Relaxed surfaces of LaY2Ga4 (Immm)

Miller indices refer to the conventional cell with roughly a = 4.2 Å, b = 4.4 Å, c = 18.4 Å. A slab's termination, or an adsorbate's site, needn't be the most stable one. Unless it was free, the lattice is the bulk crystal's, which may come from another functional.

A (001) slab (8 Ga, 2 La and 4 Y atoms), relaxed in r2SCAN:
14
Lattice="4.1668 0 0 0 4.4041 0 0 0 31.5133" pbc="T T F"
Y 2.083 0 7.917
Ga 0 2.202 8.438
Ga 2.083 2.202 9.934
La 0 0 11.179
Ga 2.083 2.202 12.446
Ga 0 2.202 13.892
Y 2.083 0 14.568
Y 0 2.202 16.946
Ga 2.083 0 17.622
Ga 0 0 19.067
La 2.083 2.202 20.334
Ga 0 0 21.579
Ga 2.083 0 23.075
Y 0 2.202 23.597

A (112) slab (16 Ga, 4 La and 8 Y atoms), relaxed in r2SCAN:
28
Lattice="6.0628 0 0 -0.1677 9.6228 0 0 0 25.431" pbc="T T F"
Ga 1.782 2.068 7.979
Ga 0.197 7.406 8.141
Y 4.709 2.713 8.168
La 3.06 8.703 8.362
Ga 0.211 0.205 8.711
Y 1.621 4.94 8.828
Ga 4.682 5.66 8.997
Ga 4.781 1.11 10.666
Ga 3.175 6.545 10.847
Y 1.738 1.756 10.935
La 0.147 7.731 11.341
Y 4.798 4.056 11.629
Ga 3.194 8.907 11.655
Ga 1.775 4.678 11.89
Ga 1.928 0.184 13.541
Y 4.967 0.806 13.802
Ga 0.34 5.578 13.776
La 3.388 6.755 14.09
Y 1.964 3.107 14.496
Ga 0.359 7.941 14.584
Ga 4.984 3.752 14.765
Ga 4.916 8.826 16.434
Y 1.914 9.545 16.603
Ga 3.491 4.658 16.72
La 0.475 5.783 17.069
Y 5.056 2.149 17.263
Ga 3.337 7.079 17.29
Ga 1.92 2.794 17.452
